Relaxed structures: Pca21 ZrO2(110) on Pm-3m K3AuO(110)

1 cell of ZrO2(110) on 1 of K3AuO(110), with [001] along [001]; the film is strained by +2.0% and +0.3% in the plane and −0.5% along its normal. The learned potential PET-MAD placed the film on the substrate, for up to three pairs of terminations. DFT then relaxed up to 6 Å on each side of the interface, with the rest of the substrate held and the rest of the film rigid, and the same atoms of each slab alone.

The interface (6 Au, 18 K, 46 O and 20 Zr atoms), relaxed in r2SCAN+rVV10:
90
Lattice="5.1855 0 0 0 7.3334 0 0 0 53.76" pbc="T T F"
K 2.588 2.063 7.321
O 2.59 0.08 8.715
K 0.002 6.961 8.685
Au 5.181 3.418 8.959
K 2.59 5.343 10.376
K 2.592 1.646 10.765
Au 0 0 12.391
K 0 3.667 12.391
O 2.593 3.667 12.391
K 2.593 1.833 14.224
K 2.593 5.5 14.224
K 0 0 16.058
O 2.593 0 16.058
Au 0 3.667 16.058
K 2.593 1.833 17.891
K 2.593 5.5 17.891
Au 0 0 19.724
K 0 3.667 19.724
O 2.593 3.667 19.724
K 2.593 1.833 21.558
K 2.593 5.5 21.558
Au 5.09 3.687 23.153
K 0.053 0.09 23.29
O 2.648 7.328 23.509
K 2.324 2.137 24.794
K 3.729 5.789 25.578
Au 4.776 1.76 26.539
K 1.936 0.216 27.965
O 3.808 5.17 28.031
K 1.399 4.009 28.19
O 2.478 2.387 29.721
O 0.225 7.088 29.726
Zr 4.12 5.374 29.951
O 2.939 7.098 30.124
Zr 4.166 1.444 30.307
O 5.079 3.399 30.304
O 2.315 4.887 30.93
Zr 1.631 3.11 31.598
Zr 1.553 6.892 31.595
O 0.362 1.301 31.907
O 5.023 5.734 31.932
O 2.969 1.492 32.024
O 0.373 3.456 33.341
O 2.42 6.38 33.368
O 2.963 3.628 33.513
Zr 4.277 1.763 33.669
Zr 4.267 5.276 33.755
O 5.017 7.266 34.233
O 2.416 1.444 34.719
Zr 1.681 3.421 35.207
Zr 1.683 6.968 35.333
O 0.384 5.114 35.451
O 5.014 2.329 35.56
O 2.972 5.263 35.591
O 2.421 2.876 37.027
O 0.38 7.276 36.998
O 2.976 0.091 37.138
Zr 4.276 5.567 37.257
Zr 4.274 1.783 37.381
O 5.007 3.758 37.868
O 2.416 5.258 38.353
Zr 1.681 7.235 38.84
Zr 1.683 3.449 38.967
O 0.384 1.595 39.085
O 2.972 1.744 39.225
O 5.014 6.142 39.193
O 0.38 3.757 40.632
O 2.421 6.69 40.661
O 2.976 3.905 40.772
Zr 4.276 2.048 40.891
Zr 4.274 5.597 41.014
O 5.007 0.238 41.502
O 2.417 1.749 41.98
Zr 1.654 3.75 42.413
Zr 1.708 7.246 42.557
O 0.384 5.42 42.7
O 5.019 2.615 42.833
O 2.964 5.542 42.877
O 0.411 0.265 44.234
O 2.487 3.238 44.238
O 2.986 0.349 44.367
Zr 4.276 2.044 44.691
Zr 4.295 5.88 44.684
O 5.067 4.038 45.093
O 2.569 5.539 45.926
Zr 1.599 0.237 45.964
Zr 1.712 3.615 45.993
O 0.43 1.922 46.237
O 0.038 6.429 46.422
O 2.898 2.03 46.453

The strained slab of Pca21 ZrO2(110) alone (40 O and 20 Zr atoms), relaxed in r2SCAN+rVV10:
60
Lattice="5.1855 0 0 0 7.3334 0 0 0 30.24" pbc="T T F"
O 2.64 2.602 6.819
O 0.309 6.974 6.784
O 3.022 7.103 6.999
Zr 4.301 5.392 7.229
Zr 4.192 1.451 7.263
O 5.176 3.478 7.312
O 2.485 4.987 8.14
Zr 1.683 6.974 8.539
Zr 1.704 3.145 8.552
O 0.393 1.336 8.859
O 3.001 1.427 9.001
O 5.081 5.772 8.991
O 0.381 3.476 10.355
O 2.432 6.406 10.4
O 2.985 3.605 10.536
Zr 4.304 1.772 10.67
Zr 4.252 5.272 10.815
O 5.017 7.273 11.249
O 2.421 1.448 11.73
Zr 1.687 3.424 12.217
Zr 1.689 6.971 12.344
O 0.39 5.117 12.462
O 5.02 2.332 12.57
O 2.978 5.266 12.602
O 2.426 2.879 14.038
O 0.386 7.279 14.008
O 2.982 0.094 14.149
Zr 4.282 5.571 14.267
Zr 4.28 1.786 14.391
O 5.013 3.761 14.878
O 2.421 5.261 15.364
Zr 1.687 7.238 15.851
Zr 1.689 3.452 15.978
O 0.39 1.598 16.096
O 2.978 1.747 16.236
O 5.02 6.146 16.204
O 0.386 3.76 17.642
O 2.426 6.693 17.672
O 2.982 3.908 17.783
Zr 4.282 2.051 17.901
Zr 4.28 5.6 18.025
O 5.013 0.242 18.512
O 2.423 1.752 18.991
Zr 1.66 3.753 19.423
Zr 1.714 7.25 19.568
O 0.39 5.423 19.711
O 5.024 2.618 19.844
O 2.97 5.545 19.888
O 0.417 0.268 21.244
O 2.492 3.241 21.248
O 2.992 0.352 21.378
Zr 4.281 2.047 21.702
Zr 4.301 5.883 21.695
O 5.073 4.041 22.104
O 2.575 5.542 22.937
Zr 1.605 0.24 22.975
Zr 1.718 3.618 23.004
O 0.436 1.925 23.247
O 0.044 6.432 23.433
O 2.904 2.033 23.464

The interface (6 Au, 18 K, 46 O and 20 Zr atoms), relaxed in r2SCAN+rVV10:
90
Lattice="5.1855 0 0 0 7.3334 0 0 0 53.76" pbc="T T F"
K 2.588 2.063 6.537
O 2.59 0.08 7.931
K 0.002 6.961 7.901
Au 5.181 3.418 8.175
K 2.59 5.343 9.592
K 2.592 1.646 9.981
Au 0 0 11.607
K 0 3.667 11.607
O 2.593 3.667 11.607
K 2.593 1.833 13.44
K 2.593 5.5 13.44
K 0 0 15.274
O 2.593 0 15.274
Au 0 3.667 15.274
K 2.593 1.833 17.107
K 2.593 5.5 17.107
Au 0 0 18.941
K 0 3.667 18.941
O 2.593 3.667 18.941
K 2.593 1.833 20.774
K 2.593 5.5 20.774
Au 0.008 3.626 22.353
K 0.005 0.138 22.54
O 2.597 7.313 22.726
K 2.607 4.99 23.948
K 2.608 1.291 25.051
O 2.617 3.622 25.988
K 0.014 3.59 26.378
Au 5.179 0.084 27.161
K 2.524 5.227 27.86
O 0.132 4.8 29.165
Zr 4.893 6.978 29.94
O 1.21 1.54 30.171
O 3.866 1.452 30.203
Zr 5.139 3.139 30.216
O 3.139 6.098 30.255
O 3.721 3.628 31.62
O 0.58 6.452 31.642
Zr 2.478 1.811 31.787
O 1.18 3.713 31.81
Zr 2.482 5.441 32.029
O 3.168 0.058 32.576
O 0.559 1.551 32.951
Zr 5.038 3.525 33.524
Zr 5.066 7.098 33.621
O 3.78 5.231 33.74
O 3.208 2.453 33.83
O 1.18 5.396 33.868
O 3.781 0.074 35.268
O 0.636 3.008 35.297
O 1.192 0.223 35.408
Zr 2.492 5.699 35.527
Zr 2.49 1.915 35.651
O 3.223 3.89 36.138
O 0.631 5.39 36.623
Zr 5.082 0.033 37.111
Zr 5.084 3.58 37.237
O 3.785 1.726 37.355
O 1.188 1.876 37.495
O 3.23 6.274 37.464
O 3.781 3.888 38.902
O 0.636 6.822 38.931
O 1.192 4.037 39.042
Zr 2.492 2.18 39.161
Zr 2.49 5.729 39.285
O 3.223 0.37 39.772
O 0.631 1.871 40.258
Zr 5.082 3.847 40.745
Zr 5.084 0.061 40.871
O 3.785 5.54 40.989
O 3.23 2.755 41.098
O 1.188 5.69 41.129
O 3.765 0.35 42.521
O 1.177 0.536 42.647
O 0.645 3.332 42.572
Zr 2.467 5.974 42.777
Zr 2.442 2.257 42.877
O 3.201 4.222 43.468
O 0.605 5.711 43.903
Zr 5.042 0.357 44.318
O 3.768 2.039 44.559
Zr 5.125 3.919 44.675
O 3.112 6.667 44.727
O 1.154 2.142 44.787
Zr 2.6 2.578 46.233
O 0.377 7.111 46.164
O 1.44 4.339 46.258
O 4.021 3.946 46.363
Zr 2.128 6.356 46.382
O 2.7 0.826 47.198

The strained slab of Pca21 ZrO2(110) alone (40 O and 20 Zr atoms), relaxed in r2SCAN+rVV10:
60
Lattice="5.1855 0 0 0 7.3334 0 0 0 32" pbc="T T F"
O 0.117 5.007 7.008
Zr 4.763 6.827 7.797
O 4.005 1.492 7.944
O 1.388 1.833 7.864
Zr 5.181 3.243 7.958
O 3.006 6.084 8.053
O 3.748 3.682 9.407
Zr 2.523 1.896 9.528
O 0.53 6.502 9.468
O 1.171 3.788 9.626
Zr 2.455 5.468 9.871
O 3.189 0.116 10.316
O 0.599 1.608 10.725
Zr 5.037 3.576 11.318
Zr 5.056 7.187 11.418
O 3.772 5.289 11.55
O 3.233 2.501 11.629
O 1.171 5.475 11.677
O 3.78 0.14 13.069
O 0.635 3.074 13.098
O 1.191 0.288 13.209
Zr 2.491 5.765 13.328
Zr 2.489 1.98 13.451
O 3.222 3.955 13.939
O 0.63 5.456 14.424
Zr 5.082 0.099 14.911
Zr 5.083 3.646 15.038
O 3.784 1.792 15.156
O 1.187 1.941 15.296
O 3.229 6.34 15.264
O 3.78 3.954 16.703
O 0.635 6.888 16.732
O 1.191 4.102 16.843
Zr 2.491 2.245 16.962
Zr 2.489 5.794 17.085
O 3.222 0.436 17.573
O 0.63 1.936 18.058
Zr 5.082 3.913 18.545
Zr 5.083 0.127 18.672
O 3.784 5.606 18.79
O 3.229 2.82 18.898
O 1.187 5.755 18.93
O 3.764 0.415 20.322
O 1.176 0.602 20.448
O 0.644 3.397 20.373
Zr 2.466 6.039 20.578
Zr 2.441 2.323 20.677
O 3.2 4.287 21.269
O 0.604 5.777 21.704
Zr 5.041 0.422 22.119
O 3.767 2.104 22.36
Zr 5.124 3.985 22.476
O 3.112 6.732 22.528
O 1.153 2.207 22.588
Zr 2.599 2.644 24.033
O 0.376 7.176 23.965
O 1.439 4.405 24.058
O 4.02 4.011 24.164
Zr 2.127 6.421 24.183
O 2.699 0.891 24.998
